Crystal record: Cd3AlGa2Bi3Te3 (Cc)

Cd3AlGa2Bi3Te3 was built from CdAlBiTe (R3m; itself a constructed crystal) by replacing 66.7% of the Al by Ga in an ordered pattern, then rearranging the Al and Ga atoms into a pattern of space group Cc.

How was it computed?
The geometry is from r2SCAN (our DFT code, 500 eV cutoff) under symmetry constraints. Values from PBEsol (our DFT code) and the machine-learned potential PET-MAD-S 1.6 follow a separate relaxation.

Computing times, on virtual CPUs of a shared AMD EPYC server
Method | k-points | One run
r2SCAN (our DFT code) | 3×2×2 | 2.3 min on 2 CPUs
r2SCAN (VASP) | 3×2×2 | not given
PBEsol (our DFT code) | 3×2×2 | 78 s on 2 CPUs
r2SCAN+D4 (our DFT code) | 3×2×2 | 62 s on 2 CPUs
MS0 (VASP) | 3×2×2 | not given
r2SCANh (VASP) | 2×1×1 | not given
HSE06 (VASP) | 2×1×1 | not given
PET-MAD-S 1.6 | n/a | under 1 s on 1 CPU
One run is the wall time to compute the 24-atom cell from scratch, at fixed geometry with those k-points, plus any analysis of its bands, orbitals and charges, which differs between methods.

Where are the atoms?
data_Cd3AlGa2Bi3Te3
_symmetry_space_group_name_H-M 'Cc'
_symmetry_Int_Tables_number 9
_cell_length_a 15.279
_cell_length_b 13.672
_cell_length_c 7.852
_cell_angle_alpha 90
_cell_angle_beta 100.02
_cell_angle_gamma 90
loop_
_atom_site_label
_atom_site_fract_x
_atom_site_fract_y
_atom_site_fract_z
Al1 0.0045 0.0831 0.2518
Ga1 0.0016 0.4164 0.2494
Ga2 0.0009 0.2497 0.7498
Cd1 0.2533 0.7487 0.0024
Cd2 0.2536 0.0846 0
Cd3 0.2532 0.4167 0.0007
Te1 0.1812 0.0835 0.3112
Te2 0.1801 0.4168 0.3098
Te3 0.1796 0.7497 0.3103
Bi1 0.4441 0.417 0.0647
Bi2 0.4444 0.0834 0.0648
Bi3 0.4442 0.7495 0.0654

What does the calculation predict?
Property | Method and value
Formation energy (eV/atom) | r2SCAN gives −0.270, PBEsol gives −0.140, PET-MAD-S 1.6 gives −0.292
Volume per atom (Å³) | r2SCAN gives 33.65, PBEsol gives 32.95, PET-MAD-S 1.6 gives 33.68
Bulk modulus (GPa) | PET-MAD-S 1.6 gives 40

It has no band gap in r2SCAN.

What is known of its stability?
At 0 K, PET-MAD-S 1.6 finds no imaginary vibration in a supercell of 48 atoms.